Relaxed structures from a DFT study of the aqueous cleavage of the Si-Ge bond of SiH2(GeH3)-GeH3 (a cluster model of SiGe) by water (helped by H3PO4); 3 further explicit waters

They can include metastable forms and fragments. Learned potentials proposed many of the starting structures.

The reactants' complex (2 Ge, 19 H, 8 O, 1 P and 1 Si atoms, singlet), relaxed in B3LYP-D4 in a continuum of water:
31
pbc="F F F"
Ge -0.371 -1.53 -2.287
Si -2.246 -0.976 -0.913
Ge -2.295 -2.273 1.099
O 3.666 -0.176 2.068
O 1.39 1.618 -0.219
P 0.685 1.5 1.178
O 1.851 1.661 2.214
O -0.396 2.487 1.425
O 0.109 0.039 1.305
O -0.133 2.139 -2.234
O 1.854 -1.915 0.903
O -1.957 3.357 -0.64
H -0.24 -3.066 -2.388
H 0.953 -0.979 -1.729
H -0.549 -0.98 -3.719
H -2.271 0.475 -0.608
H -3.478 -1.282 -1.694
H -2.749 -1.426 2.306
H -0.916 -2.876 1.425
H -3.29 -3.446 0.947
H 1.602 -2.744 1.342
H 4.385 0.051 1.457
H 0.791 1.794 -1.031
H 2.601 0.97 2.158
H -1.459 3.053 0.158
H 3.157 -0.89 1.621
H 0.286 2.784 -2.825
H 0.752 -0.713 1.132
H 1.909 -2.129 -0.043
H -2.777 2.84 -0.634
H -0.865 2.631 -1.776

The products' complex (2 Ge, 19 H, 8 O, 1 P and 1 Si atoms, singlet), relaxed in B3LYP-D4 in a continuum of water:
31
pbc="F F F"
Ge -0.426 2.956 -1.691
Si -0.484 1.069 -3.16
Ge 2.852 -0.195 3.189
O -3.041 0.406 -0.546
O 1.506 -2.554 0.713
P 1.434 -1.718 -0.615
O 1.269 -0.191 -0.265
O 2.641 -1.935 -1.441
O 0.072 -2.166 -1.279
O -1.244 -0.241 -2.446
O -0.882 0.348 1.14
O -0.495 -2.11 2.301
H -0.045 4.222 -2.488
H -1.82 3.188 -1.069
H 0.59 2.78 -0.548
H 0.874 0.599 -3.524
H -1.206 1.435 -4.407
H 2.612 -1.635 3.675
H 3.588 0.593 4.289
H 3.713 -0.215 1.916
H -3.771 -0.204 -0.352
H -3.455 1.274 -0.687
H 0.716 -2.435 1.345
H 0.445 0.058 0.263
H 1.504 0.482 2.896
H -1.973 -0.042 -1.801
H -0.426 -1.442 -1.776
H -1.696 0.429 0.587
H -0.842 1.147 1.689
H -1.254 -2.685 2.12
H -0.756 -1.217 1.969

An intermediate (2 Ge, 19 H, 8 O, 1 P and 1 Si atoms, singlet), relaxed in B3LYP-D4 in a continuum of water:
31
pbc="F F F"
Ge -0.009 2.924 -1.187
Si -1.783 1.325 -1.244
Ge -1.437 2.107 2.825
O 0.394 -3.797 -0.55
O 2.44 -2.332 -0.627
P 2.265 -0.848 -1.039
O 2.158 0.063 0.206
O 3.634 -0.369 -1.646
O 1.136 -0.671 -2.032
O -1.124 -0.247 -1.337
O 0.428 -0.476 1.988
O -1.297 -1.95 0.544
H 0.883 2.738 -2.43
H -0.624 4.337 -1.232
H 0.849 2.784 0.077
H -2.614 1.504 -2.459
H -2.648 1.325 -0.045
H -1.327 2.937 4.189
H -3.019 1.889 2.922
H -1.532 3.391 1.881
H -0.315 -3.224 -0.167
H 0.087 -4.035 -1.44
H 1.587 -2.941 -0.624
H 1.454 -0.162 0.932
H 3.886 -0.779 -2.493
H -1.31 -0.929 -0.589
H -0.022 -0.447 -1.689
H -0.105 0.343 2.277
H 0.828 -0.83 2.799
H -0.721 -1.492 1.213
H -2.144 -2.137 0.978

An intermediate (2 Ge, 19 H, 8 O, 1 P and 1 Si atoms, singlet), relaxed in B3LYP-D4 in a continuum of water:
31
pbc="F F F"
Ge 3.481 2.058 -0.882
Si 1.767 1.09 -2.228
Ge -1.973 -1.22 -2.018
O 1.528 -1.559 0.645
O -0.06 1.675 0.979
P -0.299 0.938 2.347
O -1.434 -0.143 2.094
O 0.967 0.071 2.69
O -0.605 1.904 3.419
O -0.796 -2.471 1.076
O 0.742 0.311 -1.146
O -3.574 0.536 0.895
H 4.122 0.971 0.004
H 4.58 2.686 -1.762
H 2.896 3.152 0.031
H 1.004 2.111 -2.991
H 2.311 0.098 -3.191
H -2.572 -1.931 -3.309
H -3.372 -0.592 -1.548
H -2.146 -2.534 -1.089
H 1.396 -0.931 -0.111
H 2.34 -2.064 0.481
H 0.218 1.117 0.19
H -3.523 0.164 -0.011
H 1.275 -0.561 1.978
H 0.187 -2.251 0.844
H -1.295 -2.531 0.213
H -2.295 0.182 1.624
H -0.095 -0.145 -1.521
H -1.121 -1.626 1.527
H -3.654 1.496 0.77
